Relaxed surfaces of Nd3CuGa3 (C2/m)

Miller indices refer to the conventional cell with roughly a = 10.8 Å, b = 4.5 Å, c = 14.8 Å, beta = 111.2°. A slab's termination, or an adsorbate's site, needn't be the most stable one. Unless it was free, the lattice is the bulk crystal's, which may come from another functional.

A (20-1) slab with H added as an adsorbate (8 Cu, 24 Ga, 1 H and 24 Nd atoms), relaxed in RPBE with the first 28 atoms held:
57
Lattice="9.0508 0 0 2.2627 13.9781 0 0 0 24.1688" pbc="T T F"
Nd 2.263 3.714 6.611
Nd 6.788 3.714 6.611
Nd 2.262 8.055 6.579
Nd 6.788 8.055 6.579
Ga 2.263 0.532 6.717
Ga 6.788 0.532 6.717
Nd 2.263 12.403 6.686
Nd 6.788 12.403 6.686
Ga 4.526 5.894 7.206
Ga 9.051 5.894 7.206
Ga 4.526 10.228 7.28
Ga 9.051 10.228 7.28
Cu 4.526 1.528 7.42
Cu 9.051 1.528 7.42
Cu 4.525 12.44 8.762
Cu 9.051 12.44 8.762
Ga 4.525 3.724 8.865
Ga 9.051 3.724 8.865
Ga 4.525 8.037 8.875
Ga 9.051 8.037 8.875
Nd 2.263 1.558 9.594
Nd 6.788 1.558 9.594
Nd 2.263 5.892 9.628
Nd 6.788 5.892 9.628
Nd 2.263 10.18 9.609
Nd 6.788 10.18 9.609
Ga 2.263 13.327 9.652
Ga 6.788 13.327 9.652
Nd 9.05 12.231 11.886
Nd 4.525 12.305 11.947
Ga 4.549 0.623 11.953
Ga 9.027 0.618 11.956
Nd 4.532 3.787 12.078
Nd 9.043 3.78 12.076
Nd 4.526 7.999 12.103
Nd 9.044 8.013 12.106
Cu 2.262 1.464 12.82
Ga 2.269 10.173 12.847
Ga 6.78 10.176 12.848
Cu 6.787 1.481 12.888
Ga 2.258 5.917 12.88
Ga 6.792 5.907 12.895
Cu 2.246 12.431 14.163
Cu 6.805 12.432 14.168
Ga 2.258 3.696 14.376
Ga 6.788 3.658 14.414
Ga 2.25 8.028 14.547
Ga 6.794 8.032 14.549
Ga 9.05 13.437 14.749
Ga 4.525 13.276 14.837
Nd 4.454 1.51 14.96
Nd 9.121 1.508 14.961
Nd 9.048 10.272 15.046
Nd 4.519 10.167 15.064
Nd 4.528 5.834 15.155
Nd 9.045 5.836 15.16
H 2.263 0.672 15.901

A (20-1) slab with H added as an adsorbate (8 Cu, 24 Ga, 1 H and 24 Nd atoms), relaxed in RPBE with the first 28 atoms held:
57
Lattice="9.0508 0 0 2.2627 13.9781 0 0 0 24.1688" pbc="T T F"
Nd 2.263 3.714 6.611
Nd 6.788 3.714 6.611
Nd 2.262 8.055 6.579
Nd 6.788 8.055 6.579
Ga 2.263 0.532 6.717
Ga 6.788 0.532 6.717
Nd 2.263 12.403 6.686
Nd 6.788 12.403 6.686
Ga 4.526 5.894 7.206
Ga 9.051 5.894 7.206
Ga 4.526 10.228 7.28
Ga 9.051 10.228 7.28
Cu 4.526 1.528 7.42
Cu 9.051 1.528 7.42
Cu 4.525 12.44 8.762
Cu 9.051 12.44 8.762
Ga 4.525 3.724 8.865
Ga 9.051 3.724 8.865
Ga 4.525 8.037 8.875
Ga 9.051 8.037 8.875
Nd 2.263 1.558 9.594
Nd 6.788 1.558 9.594
Nd 2.263 5.892 9.628
Nd 6.788 5.892 9.628
Nd 2.263 10.18 9.609
Nd 6.788 10.18 9.609
Ga 2.263 13.327 9.652
Ga 6.788 13.327 9.652
Ga 9.052 0.686 11.895
Nd 4.47 12.226 11.888
Nd 9.103 12.23 11.885
Ga 4.525 0.574 12.009
Nd 4.53 3.801 12.081
Nd 9.045 3.821 12.079
Nd 4.529 8.007 12.116
Nd 9.04 8.003 12.118
Ga 2.26 10.138 12.797
Cu 2.265 1.487 12.869
Cu 6.784 1.487 12.868
Ga 2.267 5.913 12.871
Ga 6.782 5.932 12.901
Ga 6.786 10.155 12.859
Cu 6.788 12.409 14.081
Ga 2.257 3.692 14.398
Ga 6.789 3.686 14.405
Cu 2.261 12.275 14.359
Ga 2.258 8.003 14.515
Ga 6.784 8.061 14.565
Ga 4.564 13.42 14.695
Ga 9.012 13.424 14.691
Nd 9.052 1.506 14.901
Nd 4.523 1.565 14.954
Nd 4.405 10.286 15.124
Nd 9.158 10.286 15.118
Nd 9.044 5.849 15.169
Nd 4.53 5.854 15.171
H 2.256 11.155 15.718

A (20-1) slab with H added as an adsorbate (8 Cu, 24 Ga, 1 H and 24 Nd atoms), relaxed in RPBE with the first 28 atoms held:
57
Lattice="9.0508 0 0 2.2627 13.9781 0 0 0 24.1688" pbc="T T F"
Nd 2.263 3.714 6.611
Nd 6.788 3.714 6.611
Nd 2.262 8.055 6.579
Nd 6.788 8.055 6.579
Ga 2.263 0.532 6.717
Ga 6.788 0.532 6.717
Nd 2.263 12.403 6.686
Nd 6.788 12.403 6.686
Ga 4.526 5.894 7.206
Ga 9.051 5.894 7.206
Ga 4.526 10.228 7.28
Ga 9.051 10.228 7.28
Cu 4.526 1.528 7.42
Cu 9.051 1.528 7.42
Cu 4.525 12.44 8.762
Cu 9.051 12.44 8.762
Ga 4.525 3.724 8.865
Ga 9.051 3.724 8.865
Ga 4.525 8.037 8.875
Ga 9.051 8.037 8.875
Nd 2.263 1.558 9.594
Nd 6.788 1.558 9.594
Nd 2.263 5.892 9.628
Nd 6.788 5.892 9.628
Nd 2.263 10.18 9.609
Nd 6.788 10.18 9.609
Ga 2.263 13.327 9.652
Ga 6.788 13.327 9.652
Nd 4.519 12.226 11.872
Nd 9.056 12.227 11.87
Ga 4.526 0.599 12.007
Ga 9.051 0.609 11.971
Nd 4.534 3.804 12.076
Nd 9.041 3.792 12.074
Nd 4.535 8.018 12.127
Nd 9.034 8.023 12.127
Ga 2.259 5.899 12.838
Ga 2.259 10.153 12.78
Cu 2.266 1.504 12.872
Cu 6.783 1.509 12.869
Ga 6.79 5.951 12.91
Ga 6.785 10.168 12.906
Cu 2.264 12.528 13.985
Cu 6.789 12.428 14.084
Ga 2.256 3.708 14.399
Ga 6.792 3.697 14.41
Ga 2.255 7.983 14.457
Ga 6.785 8.105 14.604
Ga 4.57 13.443 14.712
Ga 9.008 13.449 14.705
Nd 9.052 1.531 14.944
Nd 4.523 1.598 14.969
Nd 4.537 5.859 15.162
Nd 9.036 5.854 15.163
Nd 4.259 10.32 15.192
Nd 9.303 10.325 15.191
H 2.256 10.459 16.26

A (20-1) slab with H added as an adsorbate (8 Cu, 24 Ga, 1 H and 24 Nd atoms), relaxed in RPBE with the first 28 atoms held:
57
Lattice="9.0508 0 0 2.2627 13.9781 0 0 0 24.1688" pbc="T T F"
Nd 2.263 3.714 6.611
Nd 6.788 3.714 6.611
Nd 2.262 8.055 6.579
Nd 6.788 8.055 6.579
Ga 2.263 0.532 6.717
Ga 6.788 0.532 6.717
Nd 2.263 12.403 6.686
Nd 6.788 12.403 6.686
Ga 4.526 5.894 7.206
Ga 9.051 5.894 7.206
Ga 4.526 10.228 7.28
Ga 9.051 10.228 7.28
Cu 4.526 1.528 7.42
Cu 9.051 1.528 7.42
Cu 4.525 12.44 8.762
Cu 9.051 12.44 8.762
Ga 4.525 3.724 8.865
Ga 9.051 3.724 8.865
Ga 4.525 8.037 8.875
Ga 9.051 8.037 8.875
Nd 2.263 1.558 9.594
Nd 6.788 1.558 9.594
Nd 2.263 5.892 9.628
Nd 6.788 5.892 9.628
Nd 2.263 10.18 9.609
Nd 6.788 10.18 9.609
Ga 2.263 13.327 9.652
Ga 6.788 13.327 9.652
Nd 4.527 12.2 11.879
Nd 9.047 12.205 11.889
Ga 4.531 0.59 11.968
Ga 9.044 0.586 11.972
Nd 4.564 3.772 12.09
Nd 9.011 3.77 12.09
Nd 4.538 7.954 12.111
Nd 9.031 7.962 12.112
Ga 2.261 5.893 12.828
Ga 2.26 10.111 12.81
Ga 6.786 10.104 12.83
Cu 2.262 1.402 12.899
Cu 6.787 1.457 12.888
Ga 6.789 5.872 12.942
Cu 2.267 12.366 14.104
Cu 6.785 12.369 14.109
Ga 2.261 3.669 14.305
Ga 6.787 3.673 14.49
Ga 2.26 8.005 14.509
Ga 6.783 7.996 14.571
Ga 9.053 13.322 14.773
Ga 4.524 13.351 14.76
Nd 4.57 1.432 14.934
Nd 9.006 1.435 14.937
Nd 4.52 10.222 15.034
Nd 9.042 10.209 15.043
Nd 4.443 5.805 15.213
Nd 9.132 5.805 15.213
H 2.261 4.767 15.813

A (20-1) slab with CH3 added as an adsorbate (1 C, 8 Cu, 24 Ga, 3 H and 24 Nd atoms), relaxed in RPBE with the first 28 atoms held:
60
Lattice="9.0508 0 0 2.2627 13.9781 0 0 0 24.1688" pbc="T T F"
Nd 2.263 3.714 6.611
Nd 6.788 3.714 6.611
Nd 2.262 8.055 6.579
Nd 6.788 8.055 6.579
Ga 2.263 0.532 6.717
Ga 6.788 0.532 6.717
Nd 2.263 12.403 6.686
Nd 6.788 12.403 6.686
Ga 4.526 5.894 7.206
Ga 9.051 5.894 7.206
Ga 4.526 10.228 7.28
Ga 9.051 10.228 7.28
Cu 4.526 1.528 7.42
Cu 9.051 1.528 7.42
Cu 4.525 12.44 8.762
Cu 9.051 12.44 8.762
Ga 4.525 3.724 8.865
Ga 9.051 3.724 8.865
Ga 4.525 8.037 8.875
Ga 9.051 8.037 8.875
Nd 2.263 1.558 9.594
Nd 6.788 1.558 9.594
Nd 2.263 5.892 9.628
Nd 6.788 5.892 9.628
Nd 2.263 10.18 9.609
Nd 6.788 10.18 9.609
Ga 2.263 13.327 9.652
Ga 6.788 13.327 9.652
Nd 4.523 12.225 11.869
Nd 9.052 12.224 11.864
Ga 4.526 0.596 12.015
Ga 9.051 0.596 11.972
Nd 4.533 3.802 12.076
Nd 9.04 3.779 12.073
Nd 4.543 8.015 12.127
Nd 9.024 8.023 12.125
Ga 2.255 5.885 12.825
Ga 2.258 10.153 12.771
Cu 2.267 1.503 12.873
Cu 6.78 1.507 12.868
Ga 6.791 5.949 12.918
Ga 6.791 10.164 12.923
Cu 2.263 12.533 13.946
Cu 6.787 12.413 14.107
Ga 2.253 3.706 14.405
Ga 6.792 3.693 14.411
Ga 2.257 7.967 14.41
Ga 6.785 8.116 14.623
Ga 4.576 13.438 14.712
Ga 8.995 13.449 14.696
Nd 9.052 1.515 14.937
Nd 4.52 1.6 14.975
Nd 9.034 5.845 15.159
Nd 4.54 5.855 15.159
Nd 4.196 10.319 15.22
Nd 9.355 10.324 15.235
C 2.178 10.502 17.087
H 10.711 11.44 17.384
H 1.6 9.65 17.514
H 3.093 10.512 17.72

A (20-1) slab with CH3 added as an adsorbate (1 C, 8 Cu, 24 Ga, 3 H and 24 Nd atoms), relaxed in RPBE with the first 28 atoms held:
60
Lattice="9.0508 0 0 2.2627 13.9781 0 0 0 24.1688" pbc="T T F"
Nd 2.263 3.714 6.611
Nd 6.788 3.714 6.611
Nd 2.262 8.055 6.579
Nd 6.788 8.055 6.579
Ga 2.263 0.532 6.717
Ga 6.788 0.532 6.717
Nd 2.263 12.403 6.686
Nd 6.788 12.403 6.686
Ga 4.526 5.894 7.206
Ga 9.051 5.894 7.206
Ga 4.526 10.228 7.28
Ga 9.051 10.228 7.28
Cu 4.526 1.528 7.42
Cu 9.051 1.528 7.42
Cu 4.525 12.44 8.762
Cu 9.051 12.44 8.762
Ga 4.525 3.724 8.865
Ga 9.051 3.724 8.865
Ga 4.525 8.037 8.875
Ga 9.051 8.037 8.875
Nd 2.263 1.558 9.594
Nd 6.788 1.558 9.594
Nd 2.263 5.892 9.628
Nd 6.788 5.892 9.628
Nd 2.263 10.18 9.609
Nd 6.788 10.18 9.609
Ga 2.263 13.327 9.652
Ga 6.788 13.327 9.652
Ga 4.504 0.634 11.934
Ga 9.071 0.639 11.931
Nd 4.525 12.234 11.893
Nd 9.05 12.333 12.025
Nd 4.512 3.775 12.068
Nd 9.062 3.783 12.071
Nd 4.521 8.006 12.101
Nd 9.05 7.991 12.097
Ga 2.254 10.152 12.838
Ga 6.795 10.151 12.838
Cu 6.787 1.44 12.879
Cu 2.261 1.469 12.879
Ga 2.268 5.897 12.892
Ga 6.781 5.899 12.87
Cu 2.274 12.407 14.159
Cu 6.775 12.406 14.158
Ga 2.262 3.657 14.416
Ga 6.785 3.679 14.361
Ga 2.27 8.019 14.544
Ga 6.773 8.014 14.54
Ga 4.524 13.408 14.756
Nd 4.541 1.493 14.948
Nd 9.033 1.496 14.948
Ga 9.05 13.335 14.883
Nd 4.525 10.257 15.045
Nd 9.052 5.822 15.147
Nd 9.043 10.14 15.055
Nd 4.52 5.821 15.153
C 6.793 0.459 16.778
H 6.783 1.57 16.821
H 7.674 0.118 17.348
H 5.925 0.102 17.357

A (20-1) slab (8 Cu, 24 Ga and 24 Nd atoms), relaxed in RPBE with the first 28 atoms held:
56
Lattice="9.0508 0 0 2.2627 13.9781 0 0 0 24.1688" pbc="T T F"
Nd 2.263 3.714 6.611
Nd 6.788 3.714 6.611
Nd 2.262 8.055 6.579
Nd 6.788 8.055 6.579
Ga 2.263 0.532 6.717
Ga 6.788 0.532 6.717
Nd 2.263 12.403 6.686
Nd 6.788 12.403 6.686
Ga 4.526 5.894 7.206
Ga 9.051 5.894 7.206
Ga 4.526 10.228 7.28
Ga 9.051 10.228 7.28
Cu 4.526 1.528 7.42
Cu 9.051 1.528 7.42
Cu 4.525 12.44 8.762
Cu 9.051 12.44 8.762
Ga 4.525 3.724 8.865
Ga 9.051 3.724 8.865
Ga 4.525 8.037 8.875
Ga 9.051 8.037 8.875
Nd 2.263 1.558 9.594
Nd 6.788 1.558 9.594
Nd 2.263 5.892 9.628
Nd 6.788 5.892 9.628
Nd 2.263 10.18 9.609
Nd 6.788 10.18 9.609
Ga 2.263 13.327 9.652
Ga 6.788 13.327 9.652
Nd 4.524 12.224 11.87
Nd 9.05 12.225 11.869
Ga 4.525 0.605 11.973
Ga 9.051 0.601 11.977
Nd 4.524 3.788 12.085
Nd 9.05 3.785 12.085
Nd 4.522 7.997 12.103
Nd 9.047 7.994 12.103
Ga 2.26 10.142 12.826
Ga 6.787 10.146 12.826
Cu 2.262 1.489 12.873
Cu 6.787 1.49 12.873
Ga 2.263 5.92 12.895
Ga 6.787 5.92 12.894
Cu 2.264 12.431 14.08
Cu 6.789 12.428 14.086
Ga 2.264 3.687 14.412
Ga 6.783 3.688 14.412
Ga 2.256 8.043 14.553
Ga 6.785 8.043 14.552
Ga 4.526 13.405 14.733
Ga 9.053 13.405 14.734
Nd 4.525 1.522 14.945
Nd 9.05 1.529 14.947
Nd 4.52 10.27 15.035
Nd 9.044 10.272 15.036
Nd 9.05 5.847 15.167
Nd 4.524 5.855 15.168
